Relaxed crystal structures

Ni2Pd (P2/m), relaxed in r2SCAN:
{"group": "P2/m", "cell": {"a": 4.424, "b": 2.638, "c": 6.307, "beta": 87.85}, "sites": [["Ni", "1a", 0, 0, 0], ["Ni", "1e", 0.5, 0.5, 0], ["Ni", "2m", 0.3251, 0, 0.3186], ["Pd", "2n", 0.819, 0.5, 0.3298]]}
